Relaxed structures from a DFT study of interstitial H in amorphous In-Ga-Zn oxide (In:Ga:Zn = 1:3:2)

They can include metastable forms and reference structures, such as a clean host or a free molecule. Learned potentials proposed many of the starting structures, and made any amorphous part.

A periodic cell (Ga36HIn12O96Zn24, charge -1), relaxed in HSE06:
169
Lattice="12.8947 0 0 0 12.8947 0 0 0 12.8947" pbc="T T T"
O 11.585 0.136 0.151
Ga 10.642 4.467 0.246
O 6.509 10.014 0.236
O 9.265 10.629 0.169
O 9.698 2.877 0.272
O 11.193 8.403 0.319
O 6.304 6.856 0.479
O 6.339 12.662 0.51
O 3.309 7.336 0.617
Zn 3.474 3.174 0.668
O 7.109 2.877 0.803
Ga 0.733 4.955 0.838
O 12.225 3.769 0.955
Zn 2.557 11.073 0.976
In 5.13 8.437 1.138
O 0.903 9.732 1.21
Ga 7.621 11.403 1.347
Ga 6.183 1.337 1.395
In 6.735 4.982 1.422
O 0.349 6.622 1.534
O 8.947 0.016 1.568
O 2.225 4.323 1.647
O 10.308 5.728 1.55
Ga 10.042 9.598 1.596
Ga 11.518 7.109 1.691
Zn 1.896 8.019 1.671
Ga 10.735 12.555 1.733
O 0.805 1.521 1.886
O 4.551 2.03 1.915
Zn 8.822 1.985 2.03
O 3.856 9.73 2.122
O 11.271 10.862 2.177
O 3.092 12.375 2.333
O 8.386 9.824 2.41
Zn 2.451 1.152 2.792
In 12.164 2.558 2.848
O 5.155 4.592 2.785
O 10.99 8.359 2.905
Zn 4.611 11.429 2.912
O 7.114 1.497 3.02
O 7.928 5.414 3.048
O 6.509 11.49 3.024
O 5.139 7.626 3.138
O 11.255 0.601 3.22
Ga 9.688 5.01 3.198
In 12.806 9.856 3.229
O 10.022 3.161 3.275
Ga 1.945 4.244 3.441
Ga 4.732 2.94 3.534
O 1.514 8.505 3.577
O 0.141 4.297 3.725
Ga 4.551 6.05 3.747
O 2.885 2.756 3.94
O 2.724 5.799 4.014
Zn 3.912 8.944 3.989
Ga 7.652 10.328 4.037
O 0.797 11.602 4.084
O 10.807 5.91 4.341
Ga 7.284 0.39 4.45
Ga 12.49 0.051 4.484
O 8.557 11.921 4.525
O 0.155 1.74 4.705
O 3.902 10.767 4.736
Zn 7.22 5.766 4.834
Ga 1.803 7.22 4.843
In 10.578 7.885 5.028
O 5.462 2.452 5.091
O 11.745 9.675 5.121
O 9.099 9.411 5.233
Ga 2.322 11.56 5.173
Zn 9.466 2.86 5.349
Ga 12.251 4.983 5.29
O 5.35 5.77 5.391
O 6.563 9.59 5.447
O 3.353 7.853 5.646
O 2.632 0.386 5.685
O 8.271 4.363 5.718
O 0.369 6.578 5.711
In 10.061 11.18 5.658
O 6.032 12.645 5.733
O 8.112 1.499 5.802
O 8.314 6.994 5.824
O 11.77 12.243 6.075
Zn 6.822 3.221 6.225
O 10.855 3.985 6.212
Zn 5.266 10.854 6.16
In 1.402 2.144 6.265
In 4.413 1.165 6.377
Ga 7.814 8.611 6.377
O 0.449 4.076 6.634
Zn 12.722 10.359 6.6
O 1.69 10.55 6.602
Ga 4.319 6.641 6.677
Zn 9.446 5.598 6.81
O 3.179 2.718 7.04
O 10.822 7.131 6.971
In 7.368 0.223 7.418
Zn 1.119 5.739 7.437
O 3.075 5.571 7.517
O 9.322 11.841 7.531
Ga 11.787 3.18 7.646
O 12.893 1.65 7.742
Zn 11.252 0.232 7.778
O 4.262 10.868 7.822
O 10.341 1.923 8.049
O 6.45 3.817 8.005
O 5.501 7.068 8.023
O 5.466 1.076 8.093
O 8.392 8.917 8.122
Ga 2.638 10.077 8.085
Ga 3.195 3.958 8.346
O 12.306 9.547 8.311
Ga 11.852 7.72 8.352
O 6.839 11.342 8.484
Zn 6.741 5.596 8.574
O 2.951 8.393 8.649
Ga 8.519 10.692 8.74
O 8.71 5.943 8.768
O 0.393 6.728 8.887
O 7.73 1.34 9.093
O 11.669 4.3 9.087
Ga 6.176 2.402 9.172
Ga 8.935 7.683 9.407
Ga 5.301 10.833 9.358
O 12.045 12.334 9.366
O 1.762 3.672 9.462
Ga 4.548 7.795 9.493
Zn 0.33 1.037 9.581
Ga 9.377 1.814 9.582
O 1.763 10.735 9.636
O 4.367 3.354 9.685
Ga 12.794 10.708 9.684
O 2.189 0.655 9.77
O 10.708 7.64 9.808
Zn 10.047 4.94 9.884
Zn 1.71 7.624 10.011
O 5.509 9.191 10.132
O 9.019 10.54 10.432
Zn 2.813 2.305 10.509
O 6.114 5.843 10.471
O 9.227 3.349 10.583
In 0.17 4.236 10.611
O 3.426 6.75 10.578
O 4.496 11.866 10.662
Ga 2.647 12.065 10.702
O 9.826 0.672 10.934
O 6.49 2.937 11.01
Ga 5.254 4.31 11.005
O 8.182 7.846 11.084
O 12.677 2.166 11.233
Zn 11.636 7.242 11.442
O 12.064 10.508 11.373
O 0.498 8.084 11.476
O 11.254 5.312 11.611
In 10.372 11.711 11.554
Ga 7.187 6.527 11.805
Zn 7.934 9.642 11.833
Ga 8.049 3.268 12.042
O 1.399 5.241 12.037
Zn 10.925 1.758 12.078
Ga 3.122 6.058 12.238
O 1.714 12.059 12.294
O 2.599 2.048 12.353
O 4.347 4.649 12.533
Zn 5.159 11.378 12.478
O 8.062 5.074 12.562
Ga 12.808 9.392 12.61
H 3.755 10.523 12.716
In 0.853 0.995 12.797

A periodic cell (Ga36HIn12O96Zn24, charge -1), relaxed in r2SCAN:
169
Lattice="12.8947 0 0 0 12.8947 0 0 0 12.8947" pbc="T T T"
O 11.612 0.191 0.147
O 9.315 10.704 0.144
Ga 10.483 4.503 0.225
O 6.629 10.039 0.153
O 9.636 2.839 0.291
O 11.098 8.422 0.366
O 6.396 6.908 0.46
Zn 3.511 3.309 0.646
O 6.283 12.696 0.58
O 7.018 2.889 0.807
Ga 0.695 4.957 0.783
O 3.374 7.265 0.786
O 12.148 3.796 0.9
In 5.149 8.5 0.992
O 4.096 10.338 1.123
O 0.865 9.696 1.217
Zn 2.279 11.159 1.17
Ga 7.638 11.43 1.322
In 6.646 4.968 1.352
Ga 6.114 1.374 1.462
O 0.318 6.625 1.517
O 8.928 0.028 1.563
O 2.15 4.298 1.646
O 10.273 5.747 1.583
Ga 10.035 9.62 1.563
Ga 11.487 7.106 1.731
Zn 1.847 7.94 1.694
Ga 10.725 12.576 1.706
O 0.829 1.513 1.913
O 4.441 2.004 2.03
Zn 8.805 1.992 2.022
O 11.264 10.882 2.155
O 8.398 9.822 2.389
O 5.051 4.637 2.727
Zn 2.484 1.217 2.827
In 12.149 2.597 2.81
Zn 4.602 11.397 2.811
O 2.874 12.238 2.76
O 7.115 1.508 3.048
O 7.856 5.37 3.019
O 5.037 7.857 3.042
O 10.987 8.373 2.951
O 6.478 11.402 2.985
O 11.216 0.635 3.199
Ga 9.633 5.009 3.206
O 9.996 3.165 3.291
In 12.709 9.827 3.273
Ga 1.897 4.356 3.438
O 1.488 8.587 3.548
Ga 4.656 3.027 3.605
Ga 4.497 6.186 3.555
O 0.094 4.359 3.712
O 2.695 5.948 3.92
O 2.813 2.872 4.04
Ga 7.649 10.332 4.016
O 0.662 11.564 4.149
O 10.757 5.927 4.348
Ga 12.426 0.085 4.488
Ga 7.312 0.447 4.508
O 8.533 11.939 4.507
Zn 4.564 8.885 4.584
O 0.093 1.778 4.698
O 4.008 10.719 4.671
Zn 7.207 5.709 4.815
Ga 1.843 7.364 4.843
Ga 2.38 11.58 4.909
In 10.46 7.904 5.04
O 5.459 2.474 5.106
O 5.33 5.903 5.202
O 11.623 9.712 5.19
Zn 9.498 2.86 5.344
Ga 12.244 5.059 5.289
O 8.944 9.45 5.26
O 6.39 9.501 5.429
O 2.664 0.378 5.59
O 8.276 4.357 5.72
O 0.42 6.643 5.698
In 10.017 11.192 5.704
O 8.32 6.988 5.771
O 3.384 7.871 5.775
O 6.057 12.652 5.781
O 8.129 1.519 5.857
O 11.729 12.288 6.101
In 1.427 2.197 6.175
O 10.863 4.011 6.21
Zn 6.862 3.176 6.251
Zn 5.229 10.957 6.251
In 4.404 1.17 6.408
Ga 7.691 8.549 6.385
Zn 12.807 10.437 6.517
O 1.794 10.517 6.488
O 0.462 4.133 6.616
Ga 4.355 6.53 6.649
Zn 9.497 5.577 6.783
O 10.857 7.118 6.944
O 3.162 2.684 7.086
Zn 1.159 5.798 7.415
In 7.333 0.214 7.521
O 3.091 5.498 7.455
O 9.206 11.846 7.543
Ga 11.83 3.219 7.633
O 0.041 1.679 7.722
Zn 11.319 0.305 7.782
O 5.593 7.012 7.924
O 4.284 10.735 7.904
O 10.36 1.963 8.047
O 6.371 3.816 7.972
Ga 2.626 9.954 8.035
O 8.296 8.895 8.112
O 5.433 1.059 8.154
O 12.352 9.581 8.235
Ga 11.901 7.745 8.308
Ga 3.177 3.938 8.395
Zn 6.849 5.548 8.539
O 8.787 5.94 8.691
O 2.963 8.286 8.74
O 6.78 11.325 8.664
Ga 8.476 10.663 8.758
O 0.453 6.77 8.887
O 7.709 1.414 9.13
O 11.682 4.348 9.068
Ga 6.118 2.447 9.227
Ga 8.952 7.676 9.363
O 12.049 12.373 9.379
O 1.732 3.588 9.477
Ga 4.584 7.574 9.454
Ga 5.279 10.614 9.477
Zn 0.368 1.109 9.575
Ga 9.381 1.862 9.575
O 1.75 10.671 9.608
Ga 12.773 10.714 9.645
O 4.35 3.312 9.708
O 10.724 7.721 9.726
O 2.193 0.611 9.88
Zn 10.046 4.945 9.868
Zn 1.628 7.732 10.128
O 5.524 8.952 10.188
O 3.928 6.053 10.356
O 9.14 10.503 10.392
O 6.486 5.797 10.45
Zn 2.855 2.288 10.571
O 9.222 3.381 10.597
In 0.174 4.306 10.601
Ga 2.598 11.966 10.736
O 4.401 11.546 10.849
O 9.823 0.73 10.937
Ga 5.152 4.565 10.912
O 6.42 3.064 11.019
O 8.398 7.846 11.13
O 12.685 2.2 11.229
H 2.69 7.799 11.423
O 12.131 10.594 11.389
Zn 11.397 7.279 11.46
O 0.246 8.069 11.464
In 10.428 11.778 11.503
O 11.164 5.342 11.601
Ga 7.38 6.532 11.844
Zn 8.073 9.65 11.818
Ga 7.979 3.278 12.021
O 1.427 5.276 12.011
Zn 10.93 1.825 12.086
Ga 3.126 6.243 12.1
O 2.654 2.06 12.421
O 1.802 12.056 12.411
O 4.429 4.767 12.613
Ga 12.731 9.387 12.624
Zn 5.163 11.332 12.607
O 8.22 5.061 12.654
In 0.863 1.045 12.795

A periodic cell (Ga36HIn12O96Zn24, charge -1), relaxed in HSE06:
169
Lattice="12.8947 0 0 0 12.8947 0 0 0 12.8947" pbc="T T T"
O 11.604 0.177 0.157
Ga 10.499 4.497 0.234
O 6.622 10.022 0.172
O 9.305 10.697 0.16
O 9.643 2.845 0.286
O 11.091 8.437 0.374
O 6.385 6.891 0.474
Zn 3.503 3.303 0.64
O 6.297 12.694 0.586
O 3.362 7.288 0.745
O 7.035 2.893 0.818
Ga 0.691 4.959 0.781
O 12.153 3.795 0.913
In 5.135 8.487 0.994
O 4.096 10.329 1.122
O 0.848 9.706 1.208
Zn 2.28 11.157 1.167
Ga 7.634 11.423 1.337
In 6.696 4.973 1.381
Ga 6.131 1.373 1.462
O 0.304 6.623 1.501
O 8.936 0.02 1.575
O 2.142 4.3 1.64
O 10.286 5.744 1.585
Ga 10.037 9.624 1.58
Ga 11.482 7.117 1.722
Zn 1.828 7.945 1.663
Ga 10.729 12.574 1.717
O 0.83 1.519 1.898
O 4.465 2.01 2.017
Zn 8.814 1.989 2.021
O 11.263 10.882 2.172
O 8.404 9.823 2.402
O 5.085 4.642 2.727
Zn 2.477 1.213 2.83
In 12.166 2.591 2.812
Zn 4.593 11.38 2.814
O 2.875 12.242 2.757
O 7.89 5.384 3.03
O 5.021 7.849 3.036
O 10.992 8.371 2.953
O 6.475 11.387 2.986
O 7.123 1.496 3.051
O 11.237 0.642 3.194
Ga 9.661 5.012 3.212
O 10.011 3.17 3.296
In 12.71 9.827 3.276
Ga 1.904 4.346 3.429
O 1.465 8.568 3.532
Ga 4.671 3.026 3.587
Ga 4.504 6.178 3.558
O 0.104 4.339 3.722
O 2.704 5.933 3.907
O 2.834 2.873 4.014
Ga 7.65 10.338 4.021
O 0.668 11.555 4.159
O 10.768 5.934 4.358
Ga 12.434 0.077 4.483
Ga 7.318 0.453 4.521
O 8.529 11.939 4.519
Zn 4.575 8.877 4.591
O 0.135 1.756 4.683
O 4 10.71 4.676
Zn 7.22 5.725 4.819
Ga 1.846 7.349 4.817
Ga 2.383 11.581 4.93
In 10.467 7.913 5.036
O 5.459 2.484 5.101
O 5.337 5.909 5.201
O 11.618 9.72 5.183
Zn 9.494 2.877 5.348
Ga 12.253 5.054 5.289
O 8.953 9.455 5.261
O 6.402 9.505 5.434
O 2.677 0.376 5.607
O 8.273 4.366 5.724
O 0.434 6.626 5.681
In 10.007 11.195 5.712
O 8.326 7.004 5.774
O 3.383 7.847 5.752
O 6.056 12.662 5.784
O 8.129 1.521 5.867
O 11.707 12.296 6.083
In 1.419 2.191 6.187
O 10.866 4.023 6.22
Zn 5.228 10.965 6.248
Zn 6.865 3.176 6.257
In 4.407 1.192 6.398
Ga 7.708 8.564 6.387
Zn 12.799 10.441 6.516
O 1.787 10.528 6.499
O 0.457 4.127 6.621
Ga 4.348 6.519 6.645
Zn 9.5 5.594 6.782
O 10.857 7.146 6.936
O 3.151 2.686 7.076
Zn 1.157 5.807 7.406
In 7.323 0.214 7.525
O 3.087 5.487 7.452
O 9.181 11.831 7.537
Ga 11.829 3.231 7.642
O 0.039 1.694 7.719
Zn 11.337 0.323 7.768
O 5.573 7 7.925
O 4.276 10.746 7.904
O 6.406 3.814 7.986
Ga 2.621 9.973 8.043
O 5.445 1.088 8.13
O 10.364 1.969 8.059
O 8.288 8.897 8.122
O 12.342 9.598 8.237
Ga 11.886 7.77 8.307
Ga 3.168 3.93 8.393
Zn 6.847 5.555 8.553
O 8.796 5.943 8.701
O 2.952 8.3 8.722
O 6.767 11.33 8.661
Ga 8.457 10.665 8.766
O 0.438 6.796 8.858
O 7.707 1.391 9.14
O 11.695 4.334 9.094
Ga 6.132 2.451 9.23
O 12.089 12.382 9.34
Ga 4.562 7.585 9.44
Ga 8.946 7.675 9.372
O 1.74 3.576 9.487
Ga 5.267 10.623 9.474
Zn 0.394 1.097 9.566
Ga 9.376 1.846 9.578
O 1.745 10.674 9.619
Ga 12.769 10.726 9.647
O 4.357 3.316 9.694
O 10.714 7.743 9.727
O 2.214 0.603 9.877
Zn 10.046 4.924 9.879
Zn 1.611 7.735 10.111
O 5.503 8.959 10.168
O 3.932 6.064 10.344
O 9.104 10.525 10.405
O 6.486 5.779 10.464
Zn 2.88 2.274 10.57
O 9.208 3.363 10.598
In 0.181 4.258 10.616
Ga 2.601 11.964 10.742
O 9.851 0.709 10.921
Ga 5.14 4.566 10.905
O 4.401 11.544 10.856
O 6.411 3.06 11.028
O 8.37 7.839 11.129
O 12.693 2.181 11.242
Zn 11.418 7.264 11.442
H 2.673 7.786 11.407
O 12.108 10.613 11.382
O 0.236 8.099 11.459
In 10.395 11.765 11.533
O 11.161 5.335 11.609
Zn 8.063 9.639 11.831
Ga 7.362 6.527 11.854
Ga 7.972 3.288 12.021
O 1.398 5.276 12.001
Zn 10.927 1.802 12.092
Ga 3.112 6.232 12.079
O 2.649 2.052 12.416
O 1.799 12.063 12.409
O 4.375 4.763 12.577
Ga 12.708 9.405 12.62
Zn 5.173 11.326 12.615
O 8.211 5.063 12.661
In 0.87 1.043 12.795

A periodic cell (Ga36HIn12O96Zn24, charge -1), relaxed in r2SCAN:
169
Lattice="12.8947 0 0 0 12.8947 0 0 0 12.8947" pbc="T T T"
O 11.603 0.17 0.052
O 6.712 10.152 0.106
O 9.65 2.875 0.217
Ga 10.627 4.452 0.212
O 11.278 8.309 0.257
O 6.324 6.924 0.506
O 3.234 7.332 0.556
O 6.251 12.771 0.665
Zn 3.468 3.132 0.762
In 5.05 8.53 0.815
O 7.086 2.918 0.882
O 12.186 3.703 0.931
Ga 0.709 4.866 0.893
O 4.108 10.373 0.917
Zn 2.308 11.171 1.088
O 0.939 9.662 1.188
In 6.702 5.01 1.418
Ga 7.564 11.414 1.368
O 8.944 12.874 1.447
O 10.28 5.727 1.495
Ga 10.145 9.612 1.465
Ga 6.149 1.424 1.592
O 0.346 6.541 1.58
Ga 10.743 12.534 1.637
O 2.245 4.333 1.701
Ga 11.524 7.076 1.686
Zn 1.853 7.89 1.723
O 0.874 1.548 1.892
Zn 8.824 1.931 2.074
O 4.512 2.096 2.128
O 11.373 10.875 2.075
O 8.529 9.934 2.312
O 2.966 12.358 2.472
In 12.182 2.546 2.839
O 5.13 4.701 2.84
O 10.979 8.37 2.848
Zn 4.562 11.443 2.821
O 6.408 11.172 2.9
Zn 2.444 1.191 2.975
O 4.846 7.918 2.955
O 11.265 0.574 3.148
O 7.191 1.459 3.126
O 7.918 5.404 3.061
O 10.047 3.177 3.212
Ga 9.689 5.025 3.152
In 12.783 9.838 3.235
Ga 1.954 4.347 3.504
O 1.487 8.525 3.546
Ga 4.532 6.255 3.63
Ga 4.712 3.077 3.728
O 0.14 4.331 3.694
O 2.74 5.927 4.021
Ga 7.665 10.308 3.958
O 2.852 2.863 4.103
O 0.805 11.549 4.124
O 10.832 5.929 4.275
Ga 12.506 0.031 4.449
O 8.467 11.926 4.506
Zn 4.56 8.957 4.566
Ga 7.371 0.522 4.723
O 0.185 1.725 4.653
O 3.994 10.762 4.655
Zn 7.222 5.676 4.873
Ga 1.859 7.363 4.886
In 10.469 7.891 4.972
O 11.658 9.677 5.098
Zn 9.576 2.936 5.243
O 8.972 9.443 5.16
Ga 2.41 11.518 5.155
O 5.498 2.623 5.266
Ga 12.286 5.033 5.267
O 5.387 6.102 5.283
O 6.407 9.486 5.416
O 2.681 0.389 5.608
In 10.043 11.207 5.597
O 5.89 12.775 5.612
O 0.426 6.613 5.707
O 8.365 7.011 5.737
O 8.352 1.616 5.797
O 8.311 4.396 5.807
O 3.374 7.935 5.822
O 11.8 12.258 6.044
In 1.462 2.124 6.217
O 10.922 4.009 6.178
Ga 7.753 8.58 6.346
Zn 7.084 3.011 6.375
Zn 5.55 11.042 6.357
In 4.485 1.14 6.476
Zn 12.758 10.405 6.492
O 0.514 4.067 6.594
O 1.75 10.427 6.554
Ga 4.354 6.645 6.736
Zn 9.489 5.612 6.808
O 10.818 7.12 6.924
O 3.214 2.652 7.13
Zn 1.149 5.728 7.398
O 3.111 5.541 7.518
Ga 11.831 3.157 7.607
O 9.668 11.611 7.577
O 0.01 1.606 7.694
O 4.102 11.236 7.735
Zn 11.123 0.137 7.79
O 10.381 1.918 8.085
O 6.47 3.644 8.078
O 5.551 6.973 8.115
O 8.323 8.932 8.086
Ga 2.742 10.068 8.078
O 12.313 9.55 8.194
O 6.62 11.161 8.227
Ga 11.87 7.732 8.276
Ga 3.176 3.942 8.39
Ga 8.37 10.816 8.539
O 5.013 0.891 8.57
Zn 6.777 5.442 8.612
O 8.699 5.929 8.748
O 0.433 6.766 8.814
O 3.171 8.453 8.83
O 11.677 4.33 9.021
Ga 5.186 12 9.055
O 7.597 1.151 9.179
Ga 6.096 2.27 9.249
Ga 8.942 7.691 9.325
Zn 0.29 1.063 9.536
Ga 9.236 1.86 9.453
O 1.72 3.581 9.453
O 11.95 12.324 9.501
O 1.728 10.69 9.575
Ga 12.78 10.663 9.574
O 4.345 3.361 9.744
Ga 4.577 7.439 9.674
O 10.721 7.678 9.75
Zn 10.044 4.918 9.844
O 2.12 0.603 9.856
Zn 1.749 7.613 9.963
O 8.817 10.903 10.313
Zn 2.814 2.261 10.522
O 9.124 3.365 10.509
O 6.051 5.846 10.486
O 3.277 6.376 10.483
In 0.145 4.231 10.588
O 4.356 11.544 10.714
Ga 2.53 11.963 10.72
H 5.009 9.437 10.847
O 9.6 0.679 10.943
O 8.185 7.896 11.006
In 7.471 12.747 10.962
O 6.441 2.885 11.087
Ga 5.219 4.289 11.08
O 5.212 8.514 11.062
O 12.617 2.157 11.196
O 12.158 10.364 11.283
Zn 11.637 7.218 11.384
In 10.593 11.736 11.361
O 0.571 7.937 11.467
O 11.219 5.286 11.559
Ga 7.155 6.617 11.791
Zn 8.138 9.7 11.778
Zn 10.857 1.772 12.004
Ga 8.016 3.296 12.063
O 1.355 5.114 12.088
Ga 3.036 5.967 12.255
O 1.681 12.018 12.345
O 2.642 2.029 12.381
O 8.005 5.113 12.519
Zn 5.218 11.432 12.522
O 4.361 4.64 12.64
Ga 12.89 9.286 12.563
In 0.845 1.031 12.791
O 9.579 10.559 12.838

A periodic cell (Ga36HIn12O96Zn24, charge -1), relaxed in HSE06:
169
Lattice="12.8947 0 0 0 12.8947 0 0 0 12.8947" pbc="T T T"
O 11.603 0.16 0.055
O 6.726 10.154 0.117
O 9.654 2.888 0.207
Ga 10.64 4.449 0.215
O 11.276 8.312 0.255
O 6.308 6.925 0.511
O 3.227 7.327 0.553
O 6.241 12.767 0.694
Zn 3.469 3.139 0.754
In 5.034 8.513 0.847
O 7.1 2.924 0.889
O 12.188 3.704 0.941
Ga 0.707 4.866 0.886
O 4.117 10.355 0.916
Zn 2.319 11.165 1.081
O 0.929 9.663 1.18
In 6.722 5.017 1.426
Ga 7.553 11.418 1.38
O 10.288 5.723 1.492
Ga 10.147 9.622 1.478
O 8.949 12.868 1.457
Ga 6.158 1.43 1.593
O 0.33 6.534 1.569
Ga 10.745 12.529 1.639
O 2.233 4.328 1.697
Ga 11.517 7.082 1.675
Zn 1.827 7.887 1.704
O 0.863 1.546 1.879
Zn 8.824 1.929 2.081
O 4.528 2.11 2.113
O 11.374 10.877 2.097
O 8.534 9.945 2.318
O 2.965 12.355 2.473
In 12.191 2.54 2.84
O 5.151 4.706 2.838
O 10.977 8.368 2.842
Zn 4.559 11.435 2.83
O 6.41 11.162 2.91
Zn 2.424 1.183 2.972
O 4.843 7.911 2.967
O 11.278 0.578 3.14
O 7.193 1.451 3.129
Ga 9.703 5.028 3.148
O 7.936 5.416 3.05
O 10.055 3.182 3.214
In 12.786 9.839 3.239
Ga 1.951 4.335 3.496
O 1.461 8.507 3.537
Ga 4.529 6.247 3.631
Ga 4.713 3.079 3.713
O 0.14 4.31 3.704
O 2.74 5.914 4.004
Ga 7.673 10.316 3.962
O 2.862 2.861 4.078
O 0.803 11.54 4.137
O 10.831 5.931 4.281
Ga 12.504 0.024 4.444
O 8.464 11.926 4.532
O 0.218 1.704 4.638
Zn 4.57 8.952 4.588
Ga 7.37 0.525 4.732
O 3.982 10.751 4.653
Zn 7.232 5.698 4.859
Ga 1.857 7.346 4.866
In 10.475 7.895 4.964
O 11.656 9.677 5.091
Zn 9.565 2.953 5.246
O 8.98 9.444 5.155
Ga 2.413 11.519 5.163
O 5.483 2.625 5.258
Ga 12.285 5.022 5.268
O 5.386 6.095 5.278
O 6.421 9.495 5.43
O 2.68 0.383 5.628
In 10.038 11.2 5.604
O 5.884 12.786 5.615
O 0.436 6.586 5.693
O 8.367 7.026 5.732
O 8.34 1.632 5.793
O 8.303 4.412 5.802
O 3.37 7.905 5.805
O 11.78 12.259 6.029
In 1.447 2.107 6.231
O 10.918 4.018 6.191
Ga 7.77 8.592 6.348
Zn 7.069 3.031 6.362
Zn 5.571 11.055 6.372
In 4.479 1.149 6.468
Zn 12.758 10.405 6.486
O 0.502 4.051 6.598
O 1.75 10.441 6.564
Ga 4.345 6.62 6.728
Zn 9.487 5.629 6.8
O 10.818 7.146 6.91
O 3.196 2.64 7.125
Zn 1.145 5.722 7.391
O 3.106 5.519 7.51
Ga 11.827 3.158 7.615
O 9.662 11.596 7.572
O 0.002 1.607 7.695
O 4.114 11.225 7.742
Zn 11.109 0.13 7.791
O 10.384 1.915 8.099
O 6.476 3.644 8.084
O 5.526 6.956 8.112
O 8.314 8.931 8.094
Ga 2.739 10.084 8.084
O 12.314 9.564 8.196
O 6.629 11.175 8.246
Ga 11.861 7.752 8.269
Ga 3.171 3.925 8.388
O 5.029 0.896 8.552
Zn 6.778 5.443 8.624
Ga 8.373 10.813 8.553
O 8.705 5.935 8.75
O 0.424 6.788 8.783
O 3.156 8.466 8.821
O 11.687 4.313 9.042
Ga 5.186 12.011 9.052
O 7.602 1.155 9.197
Ga 6.105 2.27 9.249
Ga 8.937 7.691 9.335
Zn 0.292 1.05 9.533
Ga 9.238 1.86 9.463
O 1.724 3.587 9.464
O 11.953 12.322 9.494
O 1.729 10.705 9.578
Ga 12.784 10.671 9.575
O 4.346 3.357 9.738
Ga 4.556 7.457 9.653
O 10.716 7.685 9.742
Zn 10.049 4.909 9.848
O 2.122 0.604 9.861
Zn 1.734 7.609 9.95
O 8.839 10.891 10.316
Zn 2.815 2.26 10.526
O 9.117 3.364 10.512
O 6.051 5.838 10.489
O 3.269 6.401 10.481
In 0.147 4.2 10.602
O 4.365 11.566 10.712
Ga 2.539 11.969 10.722
H 5.048 9.436 10.825
O 9.616 0.67 10.937
O 8.184 7.891 11.015
O 5.231 8.511 11.025
In 7.482 12.751 10.973
O 6.441 2.889 11.09
Ga 5.218 4.286 11.072
O 12.622 2.146 11.209
O 12.168 10.383 11.285
Zn 11.635 7.215 11.375
In 10.594 11.731 11.365
O 0.557 7.951 11.457
O 11.226 5.281 11.565
Ga 7.131 6.628 11.793
Zn 8.151 9.703 11.79
Zn 10.854 1.758 12.016
Ga 8.013 3.31 12.064
O 1.344 5.121 12.081
Ga 3.03 5.971 12.243
O 1.699 12.034 12.347
O 2.627 2.037 12.382
O 7.977 5.122 12.524
Zn 5.235 11.422 12.524
O 4.338 4.639 12.612
Ga 12.877 9.288 12.559
In 0.85 1.028 12.79
O 9.605 10.554 12.842
